Relaxed structures from a DFT study of Al at the (10-13)[1-210] symmetric tilt grain boundary in hcp Ru

They can include metastable forms and reference structures, such as a clean host or a free molecule. Learned potentials proposed many of the starting structures, and made any amorphous part.

A slab (AlRu131), relaxed in r2SCAN with the first 18 atoms held:
132
Lattice="8.1123 0 0 4.0562 8.2173 0 0 0 38.53" pbc="T T F"
Ru 3.381 5.483 18.54
Ru 6.085 5.483 18.54
Ru 8.789 5.483 18.54
Ru 2.029 1.065 18.611
Ru 4.733 1.065 18.611
Ru 7.437 1.065 18.611
Ru 2.029 3.547 19.868
Ru 4.733 3.547 19.868
Ru 7.437 3.547 19.868
Ru 4.733 7.319 19.875
Ru 7.437 7.319 19.875
Ru 10.141 7.319 19.875
Ru 2.029 1.07 21.126
Ru 4.733 1.07 21.126
Ru 7.437 1.07 21.126
Ru 3.381 5.483 21.204
Ru 6.085 5.483 21.204
Ru 8.789 5.483 21.204
Ru 2.026 0.896 6.491
Ru 4.731 0.896 6.491
Ru 7.435 0.896 6.491
Ru 4.729 4.678 6.7
Ru 7.433 4.678 6.7
Ru 10.137 4.678 6.7
Ru 4.729 7.172 7.526
Ru 7.433 7.172 7.526
Ru 10.138 7.172 7.526
Ru 3.378 2.722 7.714
Ru 6.083 2.722 7.714
Ru 8.787 2.722 7.714
Ru 3.377 5.124 8.792
Ru 6.082 5.124 8.792
Ru 8.786 5.124 8.792
Ru 2.025 0.652 8.984
Ru 4.73 0.652 8.984
Ru 7.434 0.652 8.983
Ru 2.025 3.12 9.992
Ru 4.729 3.12 9.992
Ru 7.433 3.12 9.992
Ru 4.73 6.898 10.188
Ru 7.434 6.898 10.189
Ru 10.138 6.898 10.189
Ru 0.674 1.118 11.205
Ru 3.378 1.119 11.205
Ru 6.082 1.118 11.205
Ru 3.377 4.875 11.405
Ru 6.081 4.875 11.405
Ru 8.786 4.875 11.405
Ru 6.082 7.314 12.405
Ru 8.786 7.314 12.405
Ru 11.491 7.314 12.405
Ru 2.025 2.89 12.631
Ru 4.73 2.89 12.631
Ru 7.434 2.89 12.63
Ru 4.731 5.337 13.648
Ru 7.435 5.337 13.648
Ru 10.139 5.337 13.648
Ru 0.675 0.89 13.833
Ru 3.379 0.89 13.833
Ru 6.083 0.89 13.833
Ru 3.379 3.334 14.868
Ru 6.083 3.335 14.868
Ru 8.787 3.335 14.868
Ru 6.082 7.103 15.046
Ru 8.786 7.103 15.046
Ru 11.491 7.103 15.046
Ru 2.027 1.337 16.024
Ru 4.731 1.336 16.024
Ru 7.436 1.337 16.024
Ru 4.731 5.095 16.296
Ru 7.435 5.095 16.297
Ru 10.139 5.094 16.296
Ru 4.732 7.535 17.25
Ru 7.436 7.536 17.25
Ru 10.14 7.535 17.25
Ru 3.379 3.081 17.549
Ru 6.083 3.081 17.549
Ru 8.787 3.081 17.549
Ru 3.38 3.082 22.193
Ru 6.084 3.079 22.199
Ru 8.787 3.079 22.198
Ru 4.733 7.54 22.492
Ru 7.437 7.54 22.491
Ru 10.142 7.54 22.492
Ru 4.731 5.106 23.443
Ru 7.437 5.106 23.446
Ru 10.142 5.106 23.443
Ru 7.437 1.347 23.714
Ru 2.028 1.35 23.708
Ru 4.734 1.35 23.709
Ru 6.086 7.112 24.683
Ru 8.788 7.111 24.683
Ru 11.493 7.113 24.69
Ru 3.382 3.341 24.877
Ru 6.086 3.348 24.867
Ru 8.79 3.348 24.867
Ru 0.676 0.886 25.914
Ru 3.381 0.898 25.907
Ru 6.086 0.887 25.914
Ru 4.735 5.33 26.103
Ru 7.437 5.328 26.106
Ru 10.14 5.329 26.103
Ru 2.03 2.887 27.119
Ru 4.731 2.886 27.119
Ru 7.437 2.884 27.113
Ru 6.078 7.336 27.312
Ru 8.799 7.337 27.313
Ru 11.494 7.332 27.335
Ru 3.381 4.896 28.34
Ru 6.089 4.904 28.34
Ru 8.785 4.904 28.34
Ru 0.677 1.12 28.536
Ru 3.381 1.121 28.546
Ru 6.086 1.12 28.537
Ru 4.747 6.872 29.544
Ru 7.438 6.909 29.505
Ru 10.129 6.872 29.544
Ru 2.017 3.147 29.736
Ru 4.746 3.148 29.736
Ru 7.437 3.123 29.74
Ru 2.044 0.746 30.778
Ru 4.722 0.746 30.778
Ru 7.439 0.722 30.816
Ru 6.079 5.128 30.958
Ru 8.798 5.129 30.959
Ru 3.382 5.181 31.006
Ru 3.381 2.705 31.821
Ru 6.093 2.668 31.845
Ru 8.782 2.67 31.845
Ru 4.699 7.122 32.038
Ru 10.177 7.122 32.038
Al 7.438 7.1 32.113

A slab (AlRu132), relaxed in r2SCAN with the first 18 atoms held:
133
Lattice="8.1123 0 0 4.0562 8.2173 0 0 0 38.53" pbc="T T F"
Ru 3.381 5.483 18.54
Ru 6.085 5.483 18.54
Ru 8.789 5.483 18.54
Ru 2.029 1.065 18.611
Ru 4.733 1.065 18.611
Ru 7.437 1.065 18.611
Ru 2.029 3.547 19.868
Ru 4.733 3.547 19.868
Ru 7.437 3.547 19.868
Ru 4.733 7.319 19.875
Ru 7.437 7.319 19.875
Ru 10.141 7.319 19.875
Ru 2.029 1.07 21.126
Ru 4.733 1.07 21.126
Ru 7.437 1.07 21.126
Ru 3.381 5.483 21.204
Ru 6.085 5.483 21.204
Ru 8.789 5.483 21.204
Al 8.785 6.595 5.547
Ru 4.733 0.866 6.441
Ru 2.023 0.903 6.486
Ru 7.442 0.901 6.486
Ru 4.731 4.662 6.691
Ru 7.43 4.664 6.656
Ru 10.144 4.666 6.655
Ru 4.731 7.177 7.548
Ru 7.391 7.162 7.587
Ru 10.184 7.162 7.587
Ru 3.391 2.714 7.718
Ru 6.073 2.713 7.719
Ru 8.788 2.715 7.687
Ru 3.375 5.12 8.782
Ru 6.088 5.12 8.782
Ru 8.787 5.117 8.766
Ru 2.017 0.676 8.994
Ru 4.731 0.665 8.966
Ru 7.445 0.677 8.994
Ru 2.03 3.122 9.984
Ru 4.73 3.116 9.994
Ru 7.431 3.123 9.985
Ru 4.731 6.907 10.199
Ru 7.432 6.894 10.2
Ru 10.143 6.894 10.2
Ru 0.675 1.12 11.211
Ru 3.382 1.119 11.203
Ru 6.081 1.12 11.202
Ru 3.377 4.879 11.401
Ru 6.083 4.88 11.401
Ru 8.787 4.878 11.39
Ru 6.083 7.319 12.409
Ru 8.788 7.32 12.411
Ru 11.492 7.318 12.408
Ru 2.027 2.891 12.628
Ru 4.731 2.89 12.631
Ru 7.434 2.891 12.628
Ru 4.732 5.338 13.647
Ru 7.437 5.338 13.645
Ru 10.139 5.338 13.645
Ru 0.675 0.894 13.838
Ru 3.38 0.893 13.837
Ru 6.083 0.893 13.836
Ru 3.379 3.336 14.868
Ru 6.085 3.336 14.868
Ru 8.788 3.335 14.867
Ru 6.083 7.103 15.047
Ru 8.787 7.102 15.044
Ru 11.491 7.103 15.046
Ru 2.028 1.336 16.025
Ru 4.732 1.338 16.026
Ru 7.436 1.337 16.025
Ru 4.732 5.096 16.295
Ru 7.436 5.095 16.296
Ru 10.14 5.095 16.296
Ru 4.732 7.537 17.251
Ru 7.437 7.536 17.25
Ru 10.141 7.536 17.25
Ru 3.379 3.081 17.547
Ru 6.083 3.081 17.548
Ru 8.787 3.082 17.549
Ru 3.379 3.079 22.198
Ru 6.083 3.079 22.198
Ru 8.787 3.079 22.198
Ru 4.733 7.539 22.492
Ru 7.437 7.539 22.492
Ru 10.141 7.539 22.492
Ru 4.733 5.105 23.444
Ru 7.437 5.105 23.445
Ru 10.141 5.105 23.445
Ru 2.029 1.347 23.71
Ru 4.733 1.347 23.71
Ru 7.437 1.347 23.71
Ru 6.085 7.111 24.687
Ru 8.789 7.111 24.687
Ru 11.493 7.111 24.687
Ru 3.381 3.346 24.869
Ru 6.085 3.346 24.869
Ru 8.789 3.346 24.869
Ru 0.676 0.89 25.907
Ru 3.38 0.89 25.907
Ru 6.084 0.89 25.907
Ru 4.733 5.325 26.106
Ru 7.437 5.325 26.106
Ru 10.141 5.325 26.106
Ru 2.029 2.883 27.114
Ru 4.733 2.883 27.114
Ru 7.437 2.883 27.114
Ru 6.085 7.333 27.325
Ru 8.79 7.333 27.325
Ru 11.494 7.333 27.325
Ru 3.381 4.899 28.335
Ru 6.085 4.899 28.335
Ru 8.789 4.899 28.335
Ru 0.676 1.122 28.538
Ru 3.381 1.122 28.538
Ru 6.085 1.122 28.538
Ru 4.733 6.874 29.541
Ru 7.437 6.874 29.54
Ru 10.142 6.874 29.54
Ru 2.029 3.13 29.726
Ru 4.733 3.13 29.726
Ru 7.438 3.13 29.726
Ru 2.03 0.728 30.811
Ru 4.735 0.728 30.811
Ru 7.439 0.728 30.811
Ru 3.381 5.178 30.995
Ru 6.085 5.178 30.995
Ru 8.789 5.178 30.995
Ru 3.381 2.687 31.821
Ru 6.085 2.687 31.821
Ru 8.789 2.687 31.821
Ru 4.734 7.118 32.033
Ru 7.439 7.118 32.033
Ru 10.143 7.118 32.033

A slab (AlRu131), relaxed in r2SCAN with the first 18 atoms held:
132
Lattice="8.1123 0 0 4.0562 8.2173 0 0 0 38.53" pbc="T T F"
Ru 3.381 5.483 18.54
Ru 6.085 5.483 18.54
Ru 8.789 5.483 18.54
Ru 2.029 1.065 18.611
Ru 4.733 1.065 18.611
Ru 7.437 1.065 18.611
Ru 2.029 3.547 19.868
Ru 4.733 3.547 19.868
Ru 7.437 3.547 19.868
Ru 4.733 7.319 19.875
Ru 7.437 7.319 19.875
Ru 10.141 7.319 19.875
Ru 2.029 1.07 21.126
Ru 4.733 1.07 21.126
Ru 7.437 1.07 21.126
Ru 3.381 5.483 21.204
Ru 6.085 5.483 21.204
Ru 8.789 5.483 21.204
Ru 2.026 0.896 6.492
Ru 4.73 0.896 6.492
Ru 7.434 0.896 6.492
Ru 4.728 4.678 6.701
Ru 7.432 4.679 6.701
Ru 10.136 4.679 6.701
Ru 4.728 7.172 7.526
Ru 7.432 7.172 7.526
Ru 10.137 7.172 7.526
Ru 3.377 2.722 7.714
Ru 6.082 2.722 7.714
Ru 8.786 2.722 7.714
Ru 3.377 5.124 8.793
Ru 6.081 5.124 8.793
Ru 8.785 5.124 8.793
Ru 2.025 0.652 8.984
Ru 4.729 0.652 8.984
Ru 7.433 0.652 8.984
Ru 2.024 3.12 9.993
Ru 4.728 3.12 9.993
Ru 7.432 3.12 9.993
Ru 4.729 6.898 10.189
Ru 7.433 6.898 10.189
Ru 10.137 6.898 10.189
Ru 0.673 1.119 11.205
Ru 3.377 1.119 11.205
Ru 6.082 1.119 11.205
Ru 3.377 4.875 11.406
Ru 6.081 4.875 11.405
Ru 8.785 4.875 11.406
Ru 6.082 7.314 12.405
Ru 8.786 7.314 12.405
Ru 11.49 7.314 12.405
Ru 2.025 2.891 12.631
Ru 4.729 2.891 12.631
Ru 7.433 2.891 12.631
Ru 4.73 5.337 13.648
Ru 7.434 5.337 13.648
Ru 10.138 5.337 13.648
Ru 0.674 0.89 13.833
Ru 3.378 0.89 13.833
Ru 6.082 0.89 13.833
Ru 3.379 3.335 14.868
Ru 6.083 3.335 14.868
Ru 8.787 3.335 14.868
Ru 6.082 7.103 15.046
Ru 8.786 7.103 15.046
Ru 11.49 7.103 15.046
Ru 2.027 1.336 16.024
Ru 4.731 1.336 16.023
Ru 7.435 1.337 16.024
Ru 4.731 5.095 16.297
Ru 7.435 5.095 16.296
Ru 10.139 5.095 16.296
Ru 4.732 7.535 17.25
Ru 7.436 7.536 17.25
Ru 10.14 7.536 17.25
Ru 3.379 3.081 17.549
Ru 6.082 3.081 17.549
Ru 8.787 3.081 17.549
Ru 3.378 3.082 22.199
Ru 6.084 3.081 22.199
Ru 8.788 3.08 22.202
Ru 4.733 7.539 22.493
Ru 7.438 7.542 22.491
Ru 10.14 7.541 22.491
Ru 4.732 5.105 23.442
Ru 7.438 5.106 23.441
Ru 10.14 5.106 23.441
Ru 2.029 1.346 23.712
Ru 4.733 1.348 23.71
Ru 7.436 1.346 23.711
Ru 6.085 7.112 24.687
Ru 8.789 7.105 24.7
Ru 11.493 7.112 24.687
Ru 3.384 3.346 24.867
Ru 6.083 3.347 24.867
Ru 8.79 3.34 24.88
Ru 0.676 0.889 25.912
Ru 3.38 0.89 25.908
Ru 6.083 0.89 25.908
Ru 4.733 5.327 26.098
Ru 7.439 5.332 26.104
Ru 10.139 5.332 26.104
Ru 2.025 2.886 27.101
Ru 4.733 2.88 27.12
Ru 7.44 2.886 27.101
Ru 6.087 7.329 27.329
Ru 8.789 7.331 27.332
Ru 11.491 7.328 27.33
Ru 3.381 4.902 28.323
Ru 6.084 4.903 28.322
Ru 8.789 4.891 28.349
Ru 3.378 1.122 28.544
Ru 6.088 1.123 28.544
Ru 0.677 1.121 28.552
Ru 4.733 6.862 29.542
Ru 7.423 6.889 29.561
Ru 10.155 6.889 29.561
Ru 2.02 3.14 29.701
Ru 4.734 3.136 29.718
Ru 7.445 3.14 29.7
Ru 2.029 0.693 30.796
Ru 4.734 0.733 30.828
Ru 7.436 0.691 30.794
Ru 3.382 5.163 30.982
Ru 6.083 5.163 30.983
Ru 8.789 5.197 30.962
Ru 3.39 2.69 31.836
Ru 6.076 2.69 31.837
Al 8.789 2.661 31.906
Ru 4.735 7.093 32.027
Ru 7.435 7.105 32.06
Ru 10.145 7.104 32.059
